Relaxed crystal structures

CoTa2O7 (I-4m2), relaxed in r2SCAN:
{"group": "I-4m2", "cell": {"a": 3.807, "c": 17.426}, "sites": [["Co", "2a", 0, 0, 0], ["Ta", "4f", 0, 0.5, 0.1402], ["O", "4f", 0, 0.5, 0.0178], ["O", "4e", 0, 0, 0.1084], ["O", "4e", 0, 0, 0.358], ["O", "2c", 0, 0.5, 0.25]]}

FeTa2O7 (Cm), relaxed in r2SCAN:
{"group": "Cm", "cell": {"a": 17.997, "b": 3.825, "c": 7.684, "beta": 103.88}, "sites": [["Fe", "2a", 0, 0, 0], ["Fe", "2a", 0.0074, 0, 0.5036], ["Ta", "2a", 0.1426, 0, 0.8328], ["Ta", "2a", 0.147, 0, 0.3304], ["Ta", "2a", 0.36, 0, 0.9147], ["Ta", "2a", 0.3659, 0, 0.4179], ["O", "2a", 0.0235, 0, 0.2775], ["O", "2a", 0.024, 0, 0.7551], ["O", "2a", 0.1122, 0, 0.0699], ["O", "2a", 0.1163, 0, 0.5682], ["O", "2a", 0.252, 0, 0.8605], ["O", "2a", 0.2555, 0, 0.3641], ["O", "2a", 0.361, 0, 0.17], ["O", "2a", 0.3615, 0, 0.6699], ["O", "2a", 0.4838, 0, 0.993], ["O", "2a", 0.4864, 0, 0.4938], ["O", "2a", 0.6484, 0, 0.8571], ["O", "2a", 0.6493, 0, 0.3524], ["O", "2a", 0.8899, 0, 0.937], ["O", "2a", 0.8968, 0, 0.4399]]}

Ta2TcO7 (I-4m2), relaxed in r2SCAN:
{"group": "I-4m2", "cell": {"a": 3.878, "c": 17.798}, "sites": [["Tc", "2a", 0, 0, 0], ["Ta", "4f", 0, 0.5, 0.1428], ["O", "4f", 0, 0.5, 0.0234], ["O", "4e", 0, 0, 0.1151], ["O", "4e", 0, 0, 0.3569], ["O", "2c", 0, 0.5, 0.25]]}

Mn2TiO7 (C2221), relaxed in r2SCAN:
{"group": "C222_1", "cell": {"a": 5.195, "b": 16.669, "c": 5.169}, "sites": [["Mn", "4b", 0, 0.1435, 0.25], ["Mn", "4b", 0, 0.3523, 0.25], ["Ti", "4a", 0.2538, 0, 0], ["O", "4b", 0, 0.0288, 0.25], ["O", "4b", 0, 0.2488, 0.25], ["O", "4b", 0, 0.4702, 0.25], ["O", "8c", 0.2344, 0.3778, 0.5174], ["O", "8c", 0.2438, 0.1426, 0.5204]]}

Re2TcO7 (I-4m2), relaxed in r2SCAN:
{"group": "I-4m2", "cell": {"a": 3.826, "c": 17.32}, "sites": [["Tc", "2a", 0, 0, 0], ["Re", "4f", 0, 0.5, 0.1435], ["O", "4f", 0, 0.5, 0.0249], ["O", "4e", 0, 0, 0.1198], ["O", "4e", 0, 0, 0.3578], ["O", "2c", 0, 0.5, 0.25]]}

WTc2O7 (I-4m2), relaxed in SCAN:
{"group": "I-4m2", "cell": {"a": 3.821, "c": 17.401}, "sites": [["W", "2a", 0, 0, 0], ["Tc", "4f", 0, 0.5, 0.1453], ["O", "4f", 0, 0.5, 0.0139], ["O", "4e", 0, 0, 0.1107], ["O", "4e", 0, 0, 0.3608], ["O", "2c", 0, 0.5, 0.25]]}

CrTa2O7 (I-4m2), relaxed in r2SCAN:
{"group": "I-4m2", "cell": {"a": 3.818, "c": 17.595}, "sites": [["Cr", "2a", 0, 0, 0], ["Ta", "4f", 0, 0.5, 0.1415], ["O", "4f", 0, 0.5, 0.0188], ["O", "4e", 0, 0, 0.1115], ["O", "4e", 0, 0, 0.359], ["O", "2c", 0, 0.5, 0.25]]}

CrV2O7 (I-4m2), relaxed in r2SCAN:
{"group": "I-4m2", "cell": {"a": 3.619, "c": 16.875}, "sites": [["Cr", "2a", 0, 0, 0], ["V", "4f", 0, 0.5, 0.145], ["O", "4f", 0, 0.5, 0.0231], ["O", "4e", 0, 0, 0.116], ["O", "4e", 0, 0, 0.3557], ["O", "2c", 0, 0.5, 0.25]]}

Cr2WO7 (Cm), relaxed in r2SCAN:
{"group": "Cm", "cell": {"a": 17.205, "b": 3.708, "c": 3.801, "beta": 101.96}, "sites": [["Cr", "2a", 0, 0, 0], ["Cr", "2a", 0.2054, 0, 0.148], ["W", "2a", 0.3505, 0, 0.7737], ["O", "2a", 0.0993, 0, 0.0279], ["O", "2a", 0.2383, 0, 0.6832], ["O", "2a", 0.3358, 0, 0.2687], ["O", "2a", 0.4659, 0, 0.9233], ["O", "2a", 0.7141, 0, 0.1629], ["O", "2a", 0.8709, 0, 0.801], ["O", "2a", 0.9888, 0, 0.4248]]}

Cr2MoO7 (Cm), relaxed in r2SCAN:
{"group": "Cm", "cell": {"a": 17.42, "b": 3.621, "c": 3.85, "beta": 102.59}, "sites": [["Cr", "2a", 0, 0, 0], ["Cr", "2a", 0.8744, 0, 0.38], ["Mo", "2a", 0.6542, 0, 0.2392], ["O", "2a", 0.5307, 0, 0.0461], ["O", "2a", 0.9848, 0, 0.4921], ["O", "2a", 0.1259, 0, 0.1311], ["O", "2a", 0.893, 0, 0.8992], ["O", "2a", 0.6492, 0, 0.6804], ["O", "2a", 0.3669, 0, 0.3726], ["O", "2a", 0.7555, 0, 0.2771]]}

CrV2O7 (C2/c), relaxed in r2SCAN:
{"group": "C2/c", "cell": {"a": 16.386, "b": 4.608, "c": 5.246, "beta": 91.3}, "sites": [["Cr", "4c", 0.25, 0.25, 0], ["V", "8f", 0.4007, 0.2406, 0.6612], ["O", "8f", 0.29, 0.5735, 0.2019], ["O", "8f", 0.3549, 0.0632, 0.0121], ["O", "8f", 0.4227, 0.5582, 0.9161], ["O", "4e", 0, 0.3896, 0.25]]}
